Relaxed structures from a DFT study of these cases:
- the reaction Mo(CO)6 → Mo(CO)5* + CO on hydroxylated monoclinic ZrO2(-111), with 4.5 bridging OH per nm²
- the reaction Mo(CO)6 → MoC6O6* (in which its C bonds to the surface's O) on hydroxylated monoclinic ZrO2(-111), with 4.5 bridging OH per nm²
- Mo(CO)6 adsorbed on hydroxylated monoclinic ZrO2(-111), with 4.5 bridging OH per nm²

They can include metastable forms and reference structures, such as a clean host or a free molecule. Learned potentials proposed many of the starting structures, and made any amorphous part.

A slab (C5H12MoO83Zr36), relaxed in r2SCAN+rVV10 with the first 45 atoms held:
137
Lattice="11.9703 0 0 -4.9808 11.1149 0 0 0 32.5" pbc="T T F"
H 0.136 2.003 6.001
H 6.455 5.707 6.001
H 0.808 9.414 6
H 7.439 2.71 6.131
H 1.79 6.416 6.131
H -3.862 10.115 6.135
O -0.314 2.757 6.399
O 6.005 6.461 6.4
O 0.357 10.167 6.4
O 7.946 3.331 6.665
O 2.297 7.037 6.664
O -3.355 10.739 6.665
O 10.665 0.424 7.316
O 5.014 4.129 7.315
O -0.636 7.834 7.316
O 4.15 0.677 7.63
O 8.146 0.699 7.563
Zr 9.684 2.355 7.648
O -1.501 4.382 7.631
O 2.496 4.404 7.561
Zr 4.033 6.059 7.648
O -3.154 8.109 7.562
O 4.819 8.087 7.63
Zr -1.617 9.764 7.648
Zr 3.741 2.632 8.046
Zr -1.91 6.337 8.046
Zr 4.411 10.042 8.046
Zr 6.226 0.108 8.101
Zr 0.575 3.813 8.1
Zr 6.894 7.518 8.101
O 1.75 2.014 8.175
O 8.07 5.719 8.178
O 2.42 9.424 8.178
Zr 0.501 0.4 8.405
Zr 6.821 4.106 8.405
Zr 1.17 7.811 8.405
O 5.89 2.14 8.743
O 0.24 5.845 8.743
O 6.559 9.55 8.743
O -0.659 2.231 9.026
O 5.661 5.936 9.027
O 0.01 9.641 9.027
O 8.57 3.07 9.241
O 2.919 6.775 9.241
O -2.731 10.48 9.24
O 3.797 3.016 9.982
O -1.852 6.722 9.988
O 4.471 10.43 9.993
O 6.689 0.192 10.318
O 1.032 3.901 10.309
O 7.353 7.608 10.322
O 0.239 0.314 10.542
O 6.563 4.02 10.545
O 0.912 7.728 10.547
Zr 5.562 2.028 10.839
Zr -0.09 5.738 10.845
Zr 6.223 9.445 10.862
O 4.248 0.461 11.008
O -1.407 4.17 11.006
O 4.913 7.877 11.009
Zr -0.279 2.335 11.144
Zr 6.037 6.047 11.173
Zr 0.39 9.753 11.175
Zr 8.619 3.559 11.264
Zr 2.968 7.266 11.263
Zr -2.679 10.964 11.259
O 9.75 1.733 11.437
O 4.092 5.433 11.421
O -1.556 9.134 11.421
Zr 8.436 0.153 11.594
Zr 2.773 3.867 11.575
Zr -2.877 7.569 11.586
O 1.776 1.874 11.871
O 8.099 5.58 11.881
O 2.448 9.292 11.893
O 7.303 1.99 12.099
O 1.653 5.7 12.103
O -3.995 9.406 12.111
O 4.525 2.875 12.424
O -1.116 6.578 12.445
O 5.211 10.299 12.471
O -0.197 2.884 13.164
O 6.098 6.554 13.194
O 0.446 10.248 13.205
O 8.98 3.671 13.42
O 3.35 7.372 13.392
O -2.301 11.075 13.391
O 8.11 0.062 13.707
O 2.449 3.754 13.68
O -3.208 7.452 13.692
Zr 1.553 1.772 14.016
Zr 7.85 5.49 14.022
Zr 2.195 9.194 14.038
O 0.252 0.198 14.216
O 6.562 3.896 14.192
O 0.936 7.584 14.235
Zr 7.724 2.081 14.302
Zr 2.128 5.799 14.32
Zr -3.552 9.498 14.321
Zr 4.583 3.269 14.36
Zr -1.053 6.971 14.384
Zr 5.264 10.708 14.437
Zr -1.272 3.572 14.705
O 5.804 1.497 14.82
O 9.79 1.622 14.833
O 0.204 5.2 14.838
O 4.188 5.23 14.783
Zr 4.975 7.263 14.783
O -1.476 8.925 14.785
O 6.503 8.908 14.836
Zr -0.684 10.955 14.792
O 3.314 1.767 15.122
O -2.316 5.439 15.12
O 3.992 9.18 15.112
O 0.409 2.552 15.726
O 1.042 9.957 15.747
O 6.707 6.245 15.763
O 3.004 6.854 16.02
O -2.678 10.552 16.013
O 8.188 3.08 16.177
H 0.893 3.12 16.334
H 1.839 0.165 16.444
H 7.553 3.78 16.369
H 7.212 6.805 16.363
H 2.553 7.587 16.453
H 1.473 10.389 16.491
O 5.664 11.059 16.965
C 10.075 0.87 17.382
C -1.318 3.61 18.126
Mo 9.019 2.376 18.169
O -0.37 4.254 18.21
C 7.474 1.06 18.342
O 6.653 0.262 18.444
C 7.917 3.884 19.076
O 7.338 4.691 19.639
C 9.645 1.805 19.95
O 10.008 1.473 20.99

A slab (H12O78Zr36), relaxed in r2SCAN+rVV10 with the first 45 atoms held:
126
Lattice="11.9703 0 0 -4.9808 11.1149 0 0 0 32.5" pbc="T T F"
H 0.136 2.003 6.001
H 6.455 5.707 6.001
H 0.808 9.414 6
H 7.439 2.71 6.131
H 1.79 6.416 6.131
H -3.862 10.115 6.135
O -0.314 2.757 6.399
O 6.005 6.461 6.4
O 0.357 10.167 6.4
O 7.946 3.331 6.665
O 2.297 7.037 6.664
O -3.355 10.739 6.665
O 10.665 0.424 7.316
O 5.014 4.129 7.315
O -0.636 7.834 7.316
O 4.15 0.677 7.63
O 8.146 0.699 7.563
Zr 9.684 2.355 7.648
O -1.501 4.382 7.631
O 2.496 4.404 7.561
Zr 4.033 6.059 7.648
O -3.154 8.109 7.562
O 4.819 8.087 7.63
Zr -1.617 9.764 7.648
Zr 3.741 2.632 8.046
Zr -1.91 6.337 8.046
Zr 4.411 10.042 8.046
Zr 6.226 0.108 8.101
Zr 0.575 3.813 8.1
Zr 6.894 7.518 8.101
O 1.75 2.014 8.175
O 8.07 5.719 8.178
O 2.42 9.424 8.178
Zr 0.501 0.4 8.405
Zr 6.821 4.106 8.405
Zr 1.17 7.811 8.405
O 5.89 2.14 8.743
O 0.24 5.845 8.743
O 6.559 9.55 8.743
O -0.659 2.231 9.026
O 5.661 5.936 9.027
O 0.01 9.641 9.027
O 8.57 3.07 9.241
O 2.919 6.775 9.241
O -2.731 10.48 9.24
O 3.796 3.011 9.989
O -1.854 6.715 9.989
O 4.466 10.424 9.987
O 6.685 0.197 10.319
O 1.035 3.9 10.319
O 7.356 7.604 10.317
O 0.241 0.314 10.546
O 6.563 4.021 10.545
O 0.911 7.724 10.546
Zr 5.562 2.03 10.843
Zr -0.088 5.736 10.846
Zr 6.232 9.439 10.844
O 4.246 0.464 11.017
O -1.404 4.169 11.017
O 4.915 7.874 11.011
Zr -0.283 2.339 11.169
Zr 6.037 6.046 11.169
Zr 0.386 9.749 11.171
Zr 8.619 3.558 11.264
Zr 2.968 7.261 11.262
Zr -2.682 10.963 11.264
O 9.739 1.729 11.419
O 4.091 5.431 11.419
O -1.559 9.134 11.417
Zr 8.423 0.161 11.584
Zr 2.774 3.865 11.587
Zr -2.876 7.568 11.588
O 1.779 1.872 11.886
O 8.096 5.579 11.889
O 2.445 9.283 11.885
O 7.298 2 12.119
O 1.653 5.699 12.114
O -3.998 9.401 12.112
O 4.551 2.892 12.439
O -1.108 6.587 12.443
O 5.206 10.297 12.432
O -0.225 2.828 13.195
O 6.098 6.539 13.19
O 0.44 10.238 13.198
O 8.977 3.664 13.402
O 3.35 7.363 13.398
O -2.311 11.062 13.399
O 8.09 0.049 13.685
O 2.448 3.75 13.689
O -3.204 7.453 13.692
Zr 1.524 1.772 14.025
Zr 7.848 5.497 14.031
Zr 2.193 9.19 14.026
O 0.27 0.17 14.278
Zr 7.774 2.085 14.333
O 6.598 3.882 14.344
Zr 2.124 5.786 14.336
O 0.944 7.582 14.26
Zr -3.539 9.484 14.34
Zr 4.599 3.247 14.378
Zr -1.045 6.961 14.384
Zr 5.265 10.667 14.37
O 9.839 1.513 14.774
Zr -1.343 3.539 14.789
O 4.192 5.203 14.823
Zr 4.976 7.269 14.778
O -1.459 8.919 14.792
O 6.491 8.884 14.801
Zr -0.683 10.943 14.79
O 5.843 1.483 14.863
O 0.204 5.193 14.873
O 3.322 1.758 15.117
O -2.316 5.455 15.107
O 3.984 9.189 15.123
O 0.394 2.562 15.764
O 6.669 6.274 15.771
O 1.059 9.968 15.766
O 3.015 6.851 16.033
O -2.642 10.542 16.033
O 8.712 3.126 16.051
H 6.336 5.506 16.247
H 0.903 3.188 16.291
H 1.57 10.59 16.294
H 1.885 0.177 16.435
H 2.563 7.604 16.431
H 8.315 3.9 16.463
